Relaxed structures: amorphous Ta63Bi25W7Zr5 oxide

A learned potential made each cell by melting and quenching, and DFT then relaxed it at 0 K.

A cell of the glass, with its volume free (Bi7O68Ta19W2Zr2), relaxed in r2SCAN+rVV10:
98
Lattice="11.1406 0 0 0 11.1406 0 0 0 11.1406" pbc="T T T"
O 4.304 2.43 0.112
O 0.244 9.095 0.126
O 8.726 0.789 0.243
Ta 1.978 6.01 0.156
O 10.383 6.638 0.203
Ta 2.121 9.319 0.179
O 4.024 9.738 0.243
O 3.446 5.003 0.258
O 1.925 0.207 0.531
O 8.718 8.793 0.474
O 6.046 4.866 0.723
O 6.213 10.842 0.886
O 2.169 7.587 1.486
O 0.917 5.173 1.63
Ta 7.647 0.793 1.671
O 9.217 4.152 1.723
Ta 10.182 5.682 1.94
O 8.202 6.419 1.877
O 6.48 8.176 1.894
O 6.31 2.192 1.972
Ta 4.339 2.3 1.996
O 2.294 2.383 2.091
Ta 8.321 8.369 2.258
O 1.967 9.746 2.289
Bi 4.829 9.509 2.382
Ta 1.695 0.571 2.484
O 4.043 0.556 2.618
Bi 7.096 4.547 2.623
O 10.169 7.656 2.744
O 11.026 0.851 2.773
O 8.052 10.392 2.78
O 8.685 1.88 2.943
O 4.226 3.84 3.06
Ta 1.994 8.058 3.507
Bi 2.119 4.163 3.654
O 10.202 5.532 3.936
O 2.46 6.327 3.885
O 6.331 6.214 4.192
O 2.098 0.531 4.332
W 9.885 1.58 4.298
O 8.469 8.446 4.322
O 5.966 9.751 4.281
O 3.416 8.885 4.383
O 0.532 8.34 4.655
O 0.317 2.34 4.875
Ta 10.074 7.221 4.894
Ta 7.639 10.213 4.915
O 6.695 3.789 4.984
O 9.524 11.087 4.951
O 6.99 0.832 5.272
O 8.969 2.6 5.443
O 2.82 2.867 5.384
Ta 6.495 5.546 5.866
Bi 4.191 10.293 5.894
O 8.393 6.421 6.004
Ta 1.548 1.228 6.098
Ta 7.093 2.447 6.348
O 0.063 6.312 6.256
O 4.635 5.072 6.495
O 2.159 10.548 6.452
O 9.727 8.429 6.556
O 7.333 9.602 6.693
O 5.266 2.397 6.858
Ta 3.671 3.504 7.021
O 0.098 0.703 7.195
O 6.281 7.032 7.222
O 4.147 8.775 7.25
O 7.479 4.249 7.285
O 1.738 4.297 7.256
Ta 8.028 7.914 7.289
O 2.72 1.719 7.525
Bi 0.568 9.584 7.716
O 8.117 1.795 7.825
O 2.295 6.753 7.784
W 0.74 5.687 7.868
O 10.214 4.775 8.177
Zr 4.127 7.322 8.485
O 11.098 7.443 8.827
O 3.801 3.626 8.929
Ta 8.612 3.908 8.905
O 8.375 7.814 9.118
O 10.038 10.043 9.193
O 4.446 0.325 9.272
Zr 8.982 0.655 9.314
O 1.937 10.165 9.448
O 5.272 5.822 9.498
O 7.21 10.867 9.47
O 5.52 8.547 9.597
Bi 2.556 1.198 9.73
O 9.625 2.552 9.723
O 6.665 3.266 9.668
O 1.189 5.315 9.745
O 8.296 5.285 10.062
O 2.729 7.618 10.247
Ta 10.081 8.186 10.249
Ta 5.568 10.322 10.19
Ta 5.119 4.023 10.301
Bi 6.863 6.722 10.829

A cell of the glass, with its volume free (Bi8O70Ta20W2Zr), relaxed in r2SCAN+rVV10:
101
Lattice="11.4029 0 0 0 11.4029 0 0 0 11.4029" pbc="T T T"
O 10.718 5.304 0.558
O 4.875 11.326 0.564
O 8.817 3.535 0.673
Ta 7.539 2.243 0.782
O 4.318 5.879 0.758
O 1.08 9.493 0.929
O 3.892 3.022 0.976
Bi 3.532 7.984 0.989
Bi 7.842 8.474 1.298
O 5.605 8.631 1.386
Bi 2.832 0.894 1.712
O 6.234 3.489 2.013
Ta 4.416 4.6 2.04
Ta 10.135 4.301 2.069
O 7.298 10.517 2.157
Ta 5.416 10.493 2.268
O 10.631 2.559 2.555
O 3.594 9.749 2.588
O 0.684 0.109 2.686
O 7.731 1.653 2.656
O 0.671 7.66 2.677
O 9.87 9.655 2.709
Ta 0.271 9.578 2.775
O 2.706 4.952 2.925
O 5.035 0.884 2.995
O 2.039 2.338 3.126
O 8.712 4.956 3.076
O 0.111 5.106 3.105
O 5.492 5.775 3.197
O 7.653 7.503 3.264
Ta 6.161 2.422 3.708
O 4.431 3.317 3.826
Ta 1.419 6.328 3.823
O 3.015 7.465 3.805
Ta 7.208 5.84 3.911
Ta 0.305 1.637 3.971
Bi 8.396 11.188 4.044
O 5.738 9.688 4.101
Ta 2.615 3.547 4.642
Ta 4.072 8.884 4.567
O 0.642 9.504 4.626
O 6.871 3.866 4.814
O 6.817 1.136 5.006
O 10.06 1.127 4.992
O 0.749 3.178 4.991
O 1.284 0.617 5.219
O 3.15 10.288 5.244
O 0.201 6.826 5.293
O 2.289 5.252 5.377
O 7.213 6.346 5.714
O 4.757 7.929 6.023
O 3.276 2.458 6.064
Ta 1.381 10.363 6.195
O 9.919 4.745 6.373
O 8.312 10.975 6.416
O 5.099 11.394 6.736
O 4.838 4.997 6.815
W 10.727 6.212 6.784
Bi 6.696 8.232 6.843
O 11.029 10.755 6.875
Ta 6.851 0.744 7.034
W 9.955 0.937 7.011
Bi 6.789 4.406 7.049
O 8.418 2.02 7.127
O 2.111 8.751 7.066
O 9.47 7.358 7.28
Ta 3.847 1.256 7.45
O 11.227 2.096 7.384
O 5.734 2.328 7.45
O 2.418 0.035 7.6
Bi 3.16 4.947 8.019
O 0.491 6.038 8.18
O 6.919 6.707 8.318
O 4.951 9.344 8.384
O 2.822 2.533 8.697
Ta 3.177 8.685 8.661
O 9.693 0.408 8.792
O 7.008 11.376 8.815
O 3.435 6.928 8.899
O 8.443 9.008 9.03
O 9.523 5.406 9.349
O 4.499 0.863 9.364
Ta 8.471 7.078 9.411
O 1.418 9.459 9.417
Bi 0.911 1.944 9.517
O 4.332 4.216 9.76
O 0.747 4.007 9.964
Ta 8.633 10.696 9.986
O 10.333 7.57 10.142
Zr 5.372 10.523 10.116
Ta 11.271 5.675 10.186
Ta 4.2 2.546 10.485
O 3.754 9.222 10.567
Ta 0.334 8.811 10.731
O 1.185 7.033 10.84
O 6.084 2.405 10.943
O 10.177 10.025 10.881
O 2.429 1.601 11.045
O 7.676 6.941 11.034
O 7.085 9.941 10.955
O 8.367 0.826 11.281

A cell of the glass, with its volume free (Bi8O67Ta18W2Zr2), relaxed in r2SCAN+rVV10:
97
Lattice="11.3768 0 0 0 11.3768 0 0 0 11.3768" pbc="T T T"
Ta 7.203 3.505 0.066
O 3.24 1.719 0.299
Ta 1.686 0.41 0.424
O 8.31 2.002 0.429
Ta 9.5 0.518 0.713
Ta 10.412 4.614 0.715
O 11.319 11.147 0.756
O 8.455 10.474 0.946
O 0.891 8.526 1.028
O 8.6 4.622 1.104
O 5.581 0.305 1.244
O 3.867 3.96 1.262
O 2.838 10.57 1.331
Ta 4.884 2.013 1.383
O 10.775 6.374 1.427
O 7.557 7.305 1.465
Ta 3.05 8.682 1.483
O 2.932 6.601 1.638
O 6.331 3.206 1.838
O 11.267 3.415 1.783
O 4.812 8.675 2.045
Bi 6.534 9.938 2.238
O 1.48 1.316 2.311
Ta 3.925 5.341 2.471
O 9.888 1.175 2.555
O 5.65 5.83 3.044
O 4.21 1.804 3.226
Ta 0.087 1.896 3.308
Ta 7.452 6.692 3.256
Bi 0.123 8.156 3.25
O 2.22 8.652 3.278
O 9.328 6.529 3.803
O 3.01 4.678 3.96
O 0.996 6.368 3.976
O 7.09 8.272 4.012
O 5.979 10.997 4.113
O 0.364 3.476 4.346
Ta 4.507 0.607 4.641
O 0.206 0.758 4.883
O 7.505 5.424 4.897
Ta 1.38 4.934 5.042
O 2.983 10.935 5.022
Bi 5.793 3.861 5.143
O 0.418 9.33 5.15
Bi 2.915 8.887 5.621
W 9.201 6.058 5.738
O 5.081 1.812 5.883
O 10.915 5.409 5.907
Bi 8.138 10.136 5.908
O 7.815 0.884 6.246
O 2.258 3.113 6.162
O 4.537 5.174 6.153
O 9.173 7.726 6.243
O 4.997 9.285 6.339
Ta 0.337 10.81 6.286
O 2.074 5.781 6.661
O 10.031 10.562 6.914
O 6.749 3.547 7.039
O 8.604 5.236 7.209
O 1.739 9.864 7.331
O 3.284 0.83 7.534
Ta 7.599 1.985 7.719
W 2.12 2.173 7.652
O 7.296 9.547 7.711
O 0.601 1.067 7.77
Ta 3.98 5.853 7.825
O 5.892 6.819 7.817
O 9.474 2.295 7.935
O 3.59 7.779 8.045
Ta 5.63 8.756 8.035
Bi 0.541 5.754 8.392
O 0.79 3.478 8.531
Zr 7.035 5.134 8.644
O 6.536 0.862 8.729
O 4.997 4.742 8.89
O 4.504 9.954 9.045
O 3.221 2.749 9.064
O 2.522 5.5 9.157
Ta 10.752 2.153 9.332
Zr 2.492 9.134 9.271
O 8.533 6.334 9.436
Bi 4.572 0.767 9.539
O 7.57 3.339 9.485
O 0.741 7.951 9.533
O 6.503 8.294 10.046
O 2.117 10.927 10.14
O 9.92 0.7 10.161
O 10.164 3.547 10.439
O 0.923 1.935 10.663
O 0.194 5.625 10.673
Bi 2.349 3.732 10.756
O 6.729 5.427 10.881
Ta 7.716 7.223 10.866
O 5.571 2.545 10.951
O 3.149 8.383 10.984
O 9.498 8.124 11.066
Ta 11.247 7.525 11.218

A cell of the glass, with its volume free (Bi8O70Ta20W2Zr), relaxed in r2SCAN+rVV10:
101
Lattice="11.2776 0 0 0 11.2776 0 0 0 11.2776" pbc="T T T"
O 1.371 1.274 0.115
Ta 5.184 6.393 0.128
O 5.008 8.502 0.183
O 10.657 7.79 0.395
Bi 1.942 3.235 0.477
Ta 1.658 10.846 0.832
O 1.605 8.686 0.853
O 5.918 10.898 0.92
Bi 7.909 3.93 1.134
O 7.876 8.597 1.075
O 8.913 5.946 1.352
O 3.675 6.273 1.402
O 0.809 5.738 1.493
O 3.33 11.163 1.538
Ta 4.899 1.217 1.838
Ta 6.22 9.133 1.755
O 3.462 2.491 1.94
O 5.944 7.038 2.01
W 0.798 7.382 2.032
O 9.236 2.683 2.205
O 0.63 10.844 2.348
O 0.822 3.021 2.417
O 6.08 2.539 2.497
Ta 4.258 6.928 3.141
O 10.697 7.728 3.103
O 7.268 9.994 3.088
O 7.392 4.665 3.151
O 2.248 7.438 3.153
O 5.001 8.838 3.315
Bi 8.729 6.458 3.397
Ta 10.507 3.127 3.5
O 10.123 4.932 3.517
O 5.042 0.282 3.646
Bi 2.651 3.474 3.822
O 4.743 5.294 3.855
O 10.396 1.235 4.304
O 2.355 1.302 4.325
Ta 6.33 3.568 4.343
Bi 0.728 11.095 4.482
O 4.604 2.67 4.832
Ta 6.386 10 4.79
O 7.379 2.147 4.873
O 0.763 3.51 4.905
O 3.811 7.466 5.124
Ta 4.05 0.801 5.317
O 0.19 6.035 5.345
O 9.675 3.313 5.543
O 2.954 10.348 5.494
O 7.97 10.714 5.506
O 6.546 8.368 5.624
Zr 8.916 1.175 5.824
O 6.72 4.713 5.784
O 0.943 8.663 5.792
O 5.389 11.03 6.13
Ta 2.9 8.572 6.229
O 9.64 7.758 6.54
Ta 11.169 3.897 6.558
W 0.055 7.22 6.608
O 3.392 1.661 6.931
Bi 5.676 6.183 6.88
O 10.41 11.056 6.879
O 0.361 2.197 7.206
O 2.019 4.065 7.194
O 1.987 7.086 7.327
O 8.279 1.583 7.656
O 11.08 5.588 7.73
O 4.099 8.801 7.655
Bi 7.938 8.814 7.743
O 7.232 6.892 8.03
Ta 2.125 2.287 8.134
O 9.779 3.621 8.22
O 4.992 4.452 8.209
O 1.626 0.378 8.409
O 0.076 8.808 8.447
Ta 11.232 10.871 8.548
O 5.521 1.426 8.784
Bi 2.545 5.544 8.805
O 6.153 9.733 9.265
Ta 8.745 2.129 9.369
O 10.222 0.863 9.452
O 3.303 2.773 9.579
Ta 5.303 3.246 9.582
O 0.985 3.656 9.552
Ta 10.578 4.688 9.592
O 4.535 6.864 9.645
Ta 4.338 8.924 9.611
O 7.204 3.324 9.717
O 8.906 8.649 9.722
O 2.48 8.365 9.788
O 9.315 5.987 9.927
O 0.713 6.286 9.937
Ta 5.884 0.206 10.143
Ta 0.663 8.256 10.234
O 3.951 10.675 10.163
O 7.705 0.771 10.298
O 0.507 10.221 10.482
O 9.716 3.382 10.733
O 6.992 6.503 10.927
O 5.001 4.509 11.057
Ta 8.729 7.396 11.103
O 5.221 1.788 11.254

A cell of the glass, with its volume free (Bi7O68Ta19W2Zr2), relaxed in r2SCAN+rVV10:
98
Lattice="11.2198 0 0 0 11.2198 0 0 0 11.2198" pbc="T T T"
Bi 8.713 10.459 0.012
O 4.765 8.16 0.542
O 0.581 3.919 0.602
Ta 1.77 10.95 0.724
O 8.814 1.281 0.773
O 3.726 0.22 0.903
Ta 10.602 2.492 0.868
Ta 7.404 2.74 0.914
O 9.095 3.784 0.907
O 6.029 1.323 1.065
O 1.633 6.255 1.236
O 0.843 1.314 1.438
O 4.586 5.453 1.369
Bi 6.415 7.153 1.466
O 7.096 9.123 1.733
O 4.139 2.754 2.136
O 0.885 9.988 2.123
O 6.938 3.525 2.484
O 10.795 7.624 2.524
Zr 4.71 0.844 2.788
W 4.255 4.434 2.758
O 9.048 10.172 2.807
O 10.194 2.635 2.902
O 2.562 4.737 3.232
Zr 1.156 6.498 3.172
Ta 10.684 9.393 3.205
O 3.465 10.497 3.192
Bi 9.026 4.478 3.32
O 2.673 7.877 3.343
O 6.458 0.099 3.497
Ta 7.244 9.66 3.603
O 11.175 4.881 3.728
O 5.567 8.611 3.842
O 8.24 7.726 4.02
Bi 0.832 2.94 4.075
O 5.254 5.044 4.127
Ta 3.755 9.016 4.336
O 4.226 1.692 4.503
O 11.017 10.771 4.577
O 10.772 8.401 4.94
O 8.326 3.649 5.204
O 1.719 6.344 5.203
O 7.791 9.728 5.526
O 4.172 10.508 5.61
O 10.914 2.944 5.815
Ta 8.829 7.937 5.756
O 2.036 8.954 5.774
O 1.591 0.334 5.933
O 4.125 7.659 5.961
Ta 3.27 1.097 6.052
O 2.661 2.991 6.149
Ta 0.422 9.908 6.135
O 9.748 6.269 6.216
Bi 5.442 5.894 6.271
Ta 9.243 2.898 6.624
O 9.267 0.994 6.731
Ta 2.261 7.083 6.75
O 7.277 7.252 6.734
O 9.782 9.386 6.923
O 3.524 5.718 7.416
O 0.459 7.654 7.443
O 6.668 0.175 7.491
O 1.205 5.211 7.5
Bi 5.05 10.018 7.559
Ta 8.39 10.711 7.59
O 3.916 0.69 7.725
O 7.539 2.866 7.829
O 4.598 3.573 7.831
Ta 2.628 3.904 7.853
Ta 10.572 5.89 7.892
O 9.879 4.146 7.981
O 0.642 10.525 8.083
O 1.34 2.357 8.21
O 6.517 5.427 8.529
O 2.66 8.384 8.532
O 7.587 9.081 8.516
O 9.172 6.839 8.793
Ta 6.186 3.518 8.853
Ta 7.298 7.248 8.931
O 5.259 7.719 9.09
Ta 0.69 0.953 9.23
O 9.218 11.147 9.216
Bi 0.689 8.732 9.493
O 5.346 1.894 9.668
O 2.576 4.075 9.781
O 0.263 6.102 9.801
O 4.359 10.12 9.78
O 2.215 0.836 10.245
O 10.698 2.012 10.232
W 3.864 8.188 10.197
O 3.033 6.592 10.353
O 6.764 10.778 10.564
Ta 5.135 0.41 10.714
O 6.726 3.762 10.717
O 7.351 7.204 10.791
O 0.212 10.693 10.76
Ta 1.551 5.301 10.875
O 2.331 9.201 11.037

A cell of the glass, with its volume free (Bi7O69Ta19W3Zr), relaxed in r2SCAN+rVV10:
99
Lattice="11.3244 0 0 0 11.3244 0 0 0 11.3244" pbc="T T T"
O 1.298 9.793 0.21
Ta 1.729 8.035 0.669
O 5.83 1.269 0.765
Zr 6.448 3.422 0.849
O 7.918 4.884 0.794
O 3.767 8.395 0.76
Ta 3.786 1.277 1.032
O 4.282 3.145 1.017
Bi 7.019 6.84 1.04
O 2.649 6.269 1.179
O 9.917 2.164 1.35
Ta 2.68 4.488 1.388
Bi 10.12 4.531 1.428
Ta 6.459 10.814 1.448
O 8.309 11.257 1.576
O 5.449 5.228 1.658
O 4.339 10.857 1.671
O 1.008 4.059 2.006
O 0.293 7.561 1.961
O 2.351 1.598 2.131
O 8.919 7.149 2.119
O 6.101 9.085 2.21
O 7.595 2.681 2.345
Ta 4.105 8.993 2.515
O 2.175 8.907 2.572
Ta 8.514 1.205 3.046
O 3.46 4.344 3.214
O 6.553 0.28 3.29
O 6.678 6.642 3.433
Ta 5.095 5.501 3.627
O 4.13 7.377 3.631
Ta 0.59 8.131 3.72
O 10.28 1.54 3.786
Ta 8.589 6.907 3.924
O 11.277 9.956 3.885
O 4.361 1.752 4.009
Bi 2.336 2.583 4.081
O 8.807 5.087 4.236
O 4.231 10.218 4.207
O 6.124 4.155 4.307
O 1.539 6.489 4.415
O 8.909 10.891 4.367
O 10.323 7.487 4.537
O 7.593 1.816 4.802
Ta 10.894 0.147 4.964
Ta 5.741 0.905 4.954
O 1.631 0.197 5.085
O 1.928 8.787 5.089
O 7.881 8.28 5.154
O 4.265 5.642 5.442
Ta 3.005 7.016 5.49
Bi 7.718 3.863 5.673
Ta 2.982 10.307 5.662
Ta 8.296 9.896 5.953
O 6.708 10.845 6.08
O 11.265 1.775 6.202
O 3.171 3.066 6.157
O 4.226 0.393 6.329
O 4.138 8.499 6.275
O 5.748 2.288 6.484
O 10.087 10.697 6.497
O 9.964 4.339 6.708
O 2.425 6.992 7.321
W 4.043 2.137 7.366
Ta 10.864 3.021 7.497
O 6.592 5.118 7.517
O 2.47 9.828 7.488
O 8.529 9.175 7.767
O 2.525 1.315 8.126
Ta 3.723 8.394 8.222
O 5.657 8.95 8.242
O 1.098 3.791 8.298
O 9.573 2.24 8.64
O 3.936 3.355 8.716
O 5.269 0.989 8.811
Bi 7.306 2.054 8.777
Bi 0.5 7.103 8.884
O 7.639 11.202 8.941
O 4.467 6.645 8.975
O 10.969 9.199 8.996
W 5.962 5.596 9.088
W 9.278 9.911 9.335
Ta 5.733 10.497 9.273
O 3.869 10.033 9.545
Ta 2.102 2.731 9.571
O 2.199 8.224 9.565
Bi 1.64 10.605 9.588
O 7.155 6.615 9.844
O 0.519 1.812 10.101
O 9.891 0.093 10.227
O 5.989 4.12 10.154
O 8.684 8.894 10.569
O 2.988 1.199 10.68
O 10.346 3.922 10.722
Ta 9.958 2.052 10.805
O 7.968 2.278 10.788
O 2.34 4.046 10.844
O 0.521 6.874 10.928
O 6.275 10.07 11.003
